Relaxed structures: amorphous Ge27As26Te35S12

A learned potential made each cell by melting and quenching, and DFT then relaxed it at 0 K.

A cell of the glass, with its volume free (26 As, 27 Ge, 12 S and 35 Te atoms), relaxed in r2SCAN+rVV10:
100
Lattice="14.4096 0 0 0 14.4096 0 0 0 14.4096" pbc="T T T"
Te 10.07 7.222 0.115
Te 2.178 1.215 0.419
As 13.07 1.91 0.563
As 4.497 6.874 0.704
Te 6.973 4.397 0.864
Te 10.642 3.079 0.958
As 1.556 8.937 0.966
As 3.466 4.656 1.075
Ge 10.342 13.651 1.236
As 0.941 4.923 1.254
Ge 12.419 7.38 1.383
S 10.485 11.387 1.435
Te 6.768 12.438 1.414
Te 3.332 10.682 1.902
Te 14.058 12.779 2.106
Te 8.145 0.219 2.305
As 12.323 0.326 2.323
S 4.982 1.547 2.53
Ge 3.252 14.381 2.524
Te 12.027 4.911 2.635
Te 1.287 6.955 2.931
As 3.301 5.184 3.584
Te 5.197 6.923 3.932
As 9.857 5.872 3.975
Te 11.117 8.589 4.073
Te 7.183 10.014 4.285
Te 7.93 3.842 4.454
As 4.78 2.314 4.632
Te 0.644 9.736 4.76
Te 0.553 2.981 5.144
Te 4.679 12.815 5.114
Te 2.473 0.999 5.267
S 10.436 11.915 5.277
Ge 9.395 9.903 5.591
As 8.475 0.162 5.723
Te 11.485 2.663 5.835
Ge 6.93 6.093 5.845
As 13.375 6.074 5.844
Ge 13.035 8.547 5.912
Ge 6.027 0.495 5.975
Ge 11.089 5.217 6.046
Te 13.825 13.248 6.145
Ge 5.978 10.97 6.423
Ge 8.982 2.469 6.51
Ge 1.597 11.475 6.511
Te 2.05 6.496 7.04
Ge 11.755 11.876 7.082
Te 5.602 4.173 7.221
Te 4.213 9.168 7.235
Ge 0.341 3.313 7.799
S 9.908 5.815 7.824
Ge 8.713 13.488 7.944
As 12.371 9.662 8.025
As 14.211 5.732 8.144
Te 8.839 9.437 8.129
As 7.269 11.519 8.43
As 0.566 14.246 8.371
Te 5.39 0.225 8.496
Ge 3.458 4.893 8.517
Ge 0.205 10.616 8.494
S 2.415 2.907 8.564
Ge 8.846 3.885 8.62
S 10.815 13.133 8.69
As 13.302 1.565 8.92
Te 7.824 0.84 9.652
Ge 3.531 9.9 9.681
S 3.467 12.126 9.86
As 13.952 12.58 9.901
Te 1.213 8.922 10.259
Te 6.732 4.262 10.411
Te 10.492 2.823 10.592
Te 3.316 5.899 10.906
S 12.148 6.626 11.004
S 5.168 9.18 11.016
Te 2.311 0.771 11.084
Ge 1.66 12.659 11.099
Ge 14.25 1.716 11.244
Te 8.453 8.271 11.2
S 0.06 3.877 11.647
S 6.911 11.953 11.824
As 8.794 4.205 12.103
Ge 10.871 7.98 12.199
Te 12.073 10.289 12.326
As 4.714 4.216 12.388
Ge 12.325 4.653 12.404
Ge 7.955 10.233 12.838
As 13.005 0.35 13.014
Te 5.939 1.127 13.101
Ge 4.515 9.699 13.126
As 1.345 11.556 13.244
As 9.841 13.742 13.205
As 6.063 6.002 13.37
Ge 7.395 13.417 13.474
As 2.892 7.882 13.557
Ge 10.079 11.322 13.641
As 8.058 2.527 13.782
Te 14.111 6.424 13.847
As 3.674 11.881 13.981
S 6.435 9.449 14.336
Ge 0.523 13.7 14.255

A cell of the glass, with its volume free (26 As, 27 Ge, 12 S and 35 Te atoms), relaxed in r2SCAN+rVV10:
100
Lattice="14.4036 0 0 0 14.4036 0 0 0 14.4036" pbc="T T T"
Te 0.546 0.058 0.014
As 12.585 3.627 0.271
As 8.726 11.675 0.479
As 5.945 9.032 0.66
As 8.472 9.234 0.811
As 3.851 12.577 0.815
S 10.188 0.747 0.855
Ge 10.13 3.085 1.063
S 7.966 5.782 1.274
Te 2.649 6.745 1.397
As 3.605 1.602 1.507
Ge 13.955 1.978 1.475
Te 14.331 9.623 1.833
As 2.243 14.007 2.095
Ge 6.334 7.064 2.184
As 4.567 5.406 2.536
Te 5.133 10.859 2.483
Te 1.701 3.157 2.6
Te 11.694 9.069 2.688
Ge 13.714 12.591 2.717
Te 13.802 5.713 2.832
Ge 9.038 12.096 2.929
Te 7.81 0.001 3.09
Ge 9.199 6.04 3.262
Te 12.781 0.823 3.521
Ge 11.454 11.645 3.451
Ge 10.078 2.81 3.925
As 7.583 7.88 4.135
As 2.489 8.173 4.12
Ge 12.051 4.495 4.481
Te 4.446 13.669 4.462
S 8.33 4.25 4.626
Ge 4.091 6.387 4.733
S 0.452 12.14 4.728
Ge 0.774 1.469 4.809
As 0.244 7.308 4.761
Te 7.657 11.022 4.909
As 6.936 13.532 5.414
S 10.123 1.361 5.743
S 11.425 11.152 5.692
Te 11.217 6.569 5.91
As 6.115 7.096 5.973
Te 13.698 3.372 6.319
Ge 13.31 12.17 6.282
Te 3.201 4.588 6.417
Ge 0.807 5.531 6.363
Te 6.117 2.323 6.459
Ge 8.719 5.512 6.692
Te 2.749 9.296 6.668
Te 2.815 13.878 6.728
As 5.369 9.352 6.852
S 12.864 14.239 7.121
Ge 8.619 1.987 7.252
Ge 4.588 0.862 8.063
S 9.25 3.879 8.211
S 14.117 11.301 8.179
As 12.355 7.181 8.284
Te 9.761 12.298 8.261
As 0.396 6.707 8.444
Te 9.203 7.731 8.863
Te 5.791 13.155 8.933
Ge 9.296 0.339 8.993
Ge 13.642 13.352 9.038
As 5.546 9.085 9.398
S 1.078 0.226 9.457
As 6.811 6.936 9.563
Te 3.241 7.878 9.692
S 10.998 1.564 9.782
As 0.015 4.676 9.794
As 11.935 5.222 9.756
As 3.978 2.282 9.997
Te 2.47 11.234 10.066
As 6.402 2.525 10.356
As 7.255 0.189 10.534
Te 8.544 11.417 10.637
Ge 9.875 9.203 10.958
Te 12.496 9.242 11.007
Te 12.495 12.765 11.337
As 1.66 13.479 11.331
Ge 12.428 6.682 11.699
Ge 3.541 0.654 11.817
Ge 11.541 0.747 11.812
Te 0.468 5.859 12.132
Te 7.093 6.562 12.156
Te 13.261 2.644 12.333
Ge 3.544 10.463 12.267
Te 3.497 7.936 12.512
Ge 5.684 13.944 12.454
Te 9.064 3.261 12.738
Ge 6.457 2.75 12.838
Te 5.989 11.389 12.869
Ge 9.015 8.108 13.026
As 9.452 0.633 13.138
Te 4.489 4.284 13.502
As 2.665 2.193 13.649
Te 10.902 6.437 13.807
S 6.415 0.861 14.123
Te 1.901 11.259 14.138
Ge 12.307 9.404 14.4
Te 11.296 11.973 14.373

A cell of the glass, with its volume free (26 As, 27 Ge, 12 S and 35 Te atoms), relaxed in r2SCAN+rVV10:
100
Lattice="14.4751 0 0 0 14.4751 0 0 0 14.4751" pbc="T T T"
S 13.495 1.847 0.128
S 11.61 5.118 0.087
Te 7.802 9.406 0.068
S 7.381 0.581 0.26
As 1.427 13.124 0.418
Ge 7.411 6.855 0.513
As 13.625 9.821 0.639
Te 4.938 6.228 0.833
Ge 9.76 4.329 1.09
Ge 2.334 3.45 1.221
Ge 4.851 3.527 1.199
Ge 0.106 0.539 1.614
As 0.712 11.221 1.929
As 14.231 5.626 1.997
As 2.152 5.795 1.952
Te 4.536 13.025 2.027
S 8.731 6.029 2.149
Te 11.523 9.303 2.136
Ge 8.149 0.803 2.361
Te 2.379 9.338 2.529
Te 10.397 2.278 2.554
Te 8.79 12.783 2.99
As 1.373 2.136 3.11
S 4.887 2.714 3.292
As 13.715 3.471 3.258
Te 12.736 14.114 3.251
Ge 6.341 11.915 3.556
As 13.929 7.397 3.701
Te 6.653 9.331 3.726
Ge 14.388 12.281 3.993
Ge 6.588 1.443 4.147
As 11.985 5.982 4.338
As 2.498 5.236 4.367
Te 2.294 12.897 4.85
Te 4.934 5.989 5.006
Ge 2.208 9.401 5.234
Ge 4.649 8.625 5.317
Te 8.224 3.093 5.404
As 1.202 7.034 5.434
Te 13.164 10.495 5.434
As 10.808 7.852 5.528
As 13.606 4.54 5.577
S 5.577 12.495 5.591
Ge 7.173 14.108 5.975
Te 8.626 6.668 6.368
Te 3.996 2.266 6.482
Te 11.566 3.418 6.806
Te 0.682 1.427 6.895
Te 9.098 11.035 6.953
Ge 6.326 3.189 7.15
Ge 1.174 13.378 7.152
Te 11.533 13.806 7.226
Ge 13.507 12.17 7.417
As 2.377 4.216 7.629
Ge 7.885 8.83 7.696
Te 12.097 8.176 7.787
Te 5.326 9.071 7.842
Ge 12.831 1.482 7.98
Ge 4.214 6.027 8.02
Te 5.856 0.691 8.225
S 6.206 4.836 8.591
Te 0.035 5.618 8.801
S 1.864 8.828 8.764
As 10.389 6.816 9.238
Te 2.656 12.784 9.182
As 10.241 10.617 9.295
S 13.515 11.203 9.415
Te 8.635 14.255 9.378
Ge 1.212 10.691 9.792
As 2.821 3.359 9.886
As 8.862 8.663 9.969
As 13.152 1.702 10.411
Ge 0.378 3.608 10.445
Ge 1.272 7.343 10.545
Te 6.042 11.735 10.523
Te 10.967 3.096 10.673
Ge 8.636 11.955 10.661
Te 3.496 5.719 10.912
Te 12.228 6.928 11.183
Te 5.106 9.304 11.418
As 9.184 1.304 11.505
Te 5.45 2.116 11.887
Te 0.998 10.203 12.34
S 1.765 1.213 12.447
S 0.102 4.486 12.511
Te 8.227 5.888 12.614
As 11.207 10.633 12.646
S 3.791 13.162 12.802
Te 10.911 14.292 12.751
As 14.467 12.604 12.894
As 9.307 12.226 13.034
Ge 10.726 6.751 13.292
As 8.709 3.509 13.543
Ge 3.755 0.873 13.639
Ge 0.895 2.796 13.745
Ge 6.525 2.588 14.125
Te 4.402 9.74 14.146
As 5.369 12.216 14.089
Ge 10.348 9.001 14.321
As 12.562 11.871 14.302

A cell of the glass, with its volume free (26 As, 27 Ge, 12 S and 35 Te atoms), relaxed in r2SCAN+rVV10:
100
Lattice="14.3677 0 0 0 14.3677 0 0 0 14.3677" pbc="T T T"
As 11.722 6.722 0.188
Te 10.415 10.46 0.37
S 12.644 13.259 0.568
Ge 5.175 13.469 0.715
S 13.264 8.212 0.8
Te 6.389 4.977 0.855
As 2.903 12.385 0.924
As 3.207 3.868 1.034
As 8.276 6.812 1.149
As 0.867 7.083 1.097
Ge 12.638 4.712 1.256
Ge 0.117 1.327 1.421
Ge 10.977 1.699 1.567
As 9.185 14.362 1.553
As 4.148 6.043 1.837
Ge 10.909 12.545 1.889
As 6.491 8.363 2.013
As 3.86 10.316 2.081
Te 10.309 4.093 2.281
Te 7.628 10.78 2.405
As 1.283 3.516 2.558
Ge 1.753 8.98 2.602
Te 14.3 10.823 2.567
Te 2.051 14.083 2.794
S 12.736 1.159 2.923
As 14.286 5.568 2.921
As 4.583 1.481 2.962
As 5.83 13.695 3.104
As 8.05 0.284 3.748
Te 7.017 2.783 3.682
Te 4.254 5.511 4.437
As 10.491 9.497 4.387
Te 11.452 11.935 4.46
Te 4.041 11.078 4.596
Ge 2.504 3.547 4.722
Te 6.946 7.759 4.655
Ge 6.566 10.341 4.747
As 14.197 10.292 5.139
Te 1.622 8.184 5.17
Te 12.654 8.176 5.229
As 3.685 1.445 5.267
Te 9.557 3.701 5.832
Te 12.793 3.716 5.933
Ge 5.792 2.515 6.086
Te 7.766 11.672 6.604
Te 1.051 4.314 6.711
Ge 10.781 6.077 6.686
Ge 9.601 9.834 6.663
Te 14.352 14.166 6.753
Ge 2.792 9.909 7.193
S 6.867 0.957 7.256
S 5.782 4.424 7.313
Te 10.554 0.107 7.536
Ge 12.678 1.627 7.582
Ge 8.842 2.031 7.655
Te 8.62 7.6 7.737
S 11.169 10.739 7.966
Te 4.536 12.411 7.963
Te 4.581 8.318 8.422
S 2.675 1.619 8.6
S 11.546 5.71 8.84
Te 0.684 10.458 9.016
Ge 1.312 14.204 8.972
Ge 6.402 4.108 9.487
Ge 2.562 12.223 9.746
Te 13.194 2.575 9.965
Te 8.743 3.07 10.018
Te 1.219 6.254 9.958
Ge 10.116 7.032 9.962
Ge 10.268 10.612 10.034
Ge 6.115 12.047 10.067
As 6.701 6.43 10.278
Te 7.734 10.015 10.428
As 7.33 14.182 10.503
Ge 3.546 1.687 10.601
Ge 3.38 7.506 10.578
As 14.135 0.294 10.861
S 4.658 3.616 10.876
S 11.227 8.778 10.942
Te 11.381 12.733 11.051
As 5.149 0.092 11.55
Ge 0.115 9.354 11.551
As 8.632 5.929 11.728
As 4.264 12.113 11.813
As 4.966 6.242 12.056
Te 12.392 5.556 12.228
Te 1.745 1.012 12.401
Te 2.692 9.318 12.356
Ge 0.456 6.793 12.48
Ge 8.554 13.768 12.732
S 0.004 11.147 13.041
Te 2.19 4.599 13.148
Te 5.837 8.504 13.177
As 8.4 7.91 13.265
Ge 12.258 11.72 13.341
Te 6.619 11.915 13.58
Te 7.554 1.803 13.749
S 11.384 1.89 13.746
Ge 13.343 3.158 13.652
As 5.038 1.237 13.769

A cell of the glass, with its volume free (26 As, 27 Ge, 12 S and 35 Te atoms), relaxed in r2SCAN+rVV10:
100
Lattice="14.4147 0 0 0 14.4147 0 0 0 14.4147" pbc="T T T"
Ge 9.552 11.434 0.016
S 4.44 2.951 0.271
S 11.699 11.854 0.37
Ge 4.576 5.291 0.485
As 11.243 3.28 0.779
Te 5.559 8.608 0.838
Te 7.603 5.559 1.399
Te 1.032 12.043 1.392
S 7.842 1.532 1.525
S 8.402 12.389 1.642
Ge 8.995 3.421 1.887
S 1.886 8.442 1.889
As 11.418 9.079 1.894
As 11.94 1.315 2.131
S 1.458 1.401 2.239
Te 0.335 4.751 2.344
As 5.097 10.817 2.251
Te 11.321 6.6 2.628
Ge 2.662 10.404 2.609
Ge 14 2.399 3.033
Ge 1.71 13.803 3.123
Te 4.287 13.761 3.533
Te 8.302 8.987 3.558
Ge 9.171 11.451 3.552
As 10.198 1.094 3.872
As 11.555 12.22 3.854
Te 13.049 9.94 4.014
Te 3.534 4.284 4.337
As 9.275 3.345 4.35
Ge 5.922 9.749 4.433
Te 6.86 2.401 4.773
As 14.406 6.156 4.752
As 4.526 7.713 4.883
As 6.628 6.461 5.064
As 10.668 6.777 5.171
Te 2.132 10.518 5.168
Te 7.759 12.916 5.229
As 12.328 4.902 5.289
Ge 0.766 13.78 5.49
Te 14.05 1.774 5.656
As 4.065 12.293 5.692
Ge 5.601 4.376 5.919
Ge 11.491 0.89 5.953
Ge 1.454 4.474 5.986
As 11.792 8.855 6.056
As 11.246 12.791 6.256
As 6.534 11.003 6.56
Te 13.67 12.298 7.02
Ge 7.468 7.264 7.219
Te 2.729 14.022 7.172
Te 14.033 7.725 7.252
Ge 3.996 7.863 7.346
Te 8.687 9.582 7.381
As 12.748 4.142 7.619
Ge 10.65 2.487 7.76
Te 9.058 5.28 7.822
Te 2.215 6.015 8.062
As 5.121 4.278 8.362
Te 3.016 9.988 8.546
As 4.973 1.793 8.633
As 7.504 1.817 8.568
S 5.748 7.264 8.649
As 12.357 6.283 8.823
Te 8.335 12.814 9.123
Te 0.86 2.055 9.295
As 7.36 4.12 9.493
Te 11.54 0.68 9.597
Ge 14.099 14.06 9.921
As 8.181 0.577 10.625
Te 4.879 12.542 10.557
Te 2.604 8.287 10.802
Te 14.019 5.966 10.906
As 4.703 2.364 11.034
Te 11.208 10.063 10.998
Ge 8.677 11.092 11.041
Ge 11.19 2.876 11.139
Ge 13.703 3.363 11.159
Ge 2.48 1.35 11.317
Te 6.974 9.181 11.352
Ge 5.909 0.282 11.535
Te 2.3 13.183 11.838
Te 10.13 5.926 12.176
Te 5.428 6.144 12.386
As 3.103 10.115 12.623
S 8.833 12.603 12.697
Te 13.945 14.241 12.749
S 7.749 3.074 12.765
Ge 12.793 11.57 12.765
Ge 5.537 10.825 12.95
Ge 10.75 8.335 13.002
Te 0.868 2.5 13.161
Ge 7.717 5.312 13.203
Te 10.878 1.468 13.357
Te 2.169 6.137 13.453
S 14.085 9.776 13.451
S 5.928 14.403 13.744
Ge 6.433 2.091 14.311
S 9.13 9.21 14.335
As 12.846 8.166 14.357
Ge 3.082 8.375 14.374

A cell of the glass, with its volume free (26 As, 27 Ge, 12 S and 35 Te atoms), relaxed in r2SCAN+rVV10:
100
Lattice="14.4027 0 0 0 14.4027 0 0 0 14.4027" pbc="T T T"
Te 1.522 9.52 0.191
Te 10.005 1.314 0.525
Te 11.396 5.524 0.68
As 4.827 7.049 0.728
As 6.016 13.377 0.813
Te 2.098 13.673 0.787
Te 5.645 1.563 0.941
Ge 0.155 11.699 0.886
As 5.579 4.745 1.203
As 13.678 1.562 1.297
Te 9.549 13.155 1.42
Te 8.939 7.484 1.691
Ge 14.344 8.079 1.707
S 2.611 3.497 1.974
Te 6.465 8.793 2.024
As 12.08 12.97 2.107
Ge 4.127 13.132 2.393
Ge 11.583 2.178 2.473
Ge 0.924 2.442 2.912
Te 12.206 8.56 3.233
As 8.186 2.905 3.403
S 0.313 11.439 3.429
Te 6.773 5.093 3.491
Te 1.688 7.302 3.472
S 8.612 10.714 3.646
Te 4.045 10.784 3.644
Ge 12.439 11.068 3.708
As 10.435 3.868 3.939
Te 12.265 0.272 4.17
As 4.18 0.467 4.22
Ge 1.686 9.798 4.296
Te 14.125 4.204 4.42
Te 1.594 0.426 4.493
As 7.095 9.391 4.72
S 8.526 13.89 4.845
Ge 9.303 11.882 5.447
Te 8.589 7.352 5.54
Te 7.06 2.534 5.826
As 10.935 2.642 6.035
As 3.486 3.29 6.022
As 11.74 11.785 5.991
Te 4.541 5.67 6.128
As 4.568 13.285 6.167
Ge 9.096 1.05 6.355
Ge 1.141 3.822 6.584
As 1.105 9.54 6.647
Ge 0.379 11.953 6.938
As 3.505 9.053 7.01
As 11.935 9.516 6.971
Te 9.316 4.332 7.304
Te 11.836 5.757 7.393
Ge 9.533 8.934 7.404
Te 7.873 10.966 7.442
Ge 2.477 13.172 7.531
S 0.183 2.085 7.679
Te 5.544 0.595 7.966
Te 0.76 5.983 8.002
Ge 3.249 6.79 8.079
As 3.908 2.597 8.373
Ge 2.008 1.042 8.494
As 9.247 0.027 8.573
As 11.728 0.091 8.932
Ge 3.681 9.974 9.212
Ge 12.411 10.494 9.205
S 14.14 11.874 9.239
S 9.308 7.959 9.44
S 3.543 12.243 9.471
Ge 11.195 6.777 9.634
Te 6.028 9.187 9.967
Te 6.203 5.014 10.156
Te 8.445 1.81 10.283
Te 12.074 2.269 10.347
S 10.593 11.171 10.313
As 4.028 6.519 10.482
Te 13.288 8.206 10.475
S 2.133 9.275 10.622
Te 2.231 4.664 11.033
Te 6.631 13.169 11.022
Ge 11.014 13.297 10.967
Te 1.967 0.669 11.104
S 10.663 5.27 11.2
Ge 2.035 11.532 11.401
Ge 13.88 1.14 11.828
As 8.829 14.242 12.042
Ge 6.191 10.784 12.069
As 5.743 3.387 12.234
Te 12.932 13.295 12.781
Ge 10.455 6.696 12.915
S 4.059 11.153 12.905
As 6.222 6.85 13.02
Ge 12.375 8.213 13.028
As 3.698 4.452 13.19
Te 8.577 10.419 13.233
Ge 4.425 13.541 13.229
Te 14.201 3.047 13.626
Ge 8.391 7.857 13.604
As 7.247 4.706 13.746
Te 11.594 10.379 14.092
As 13.743 6.534 14.301
Ge 2.955 2.244 14.365
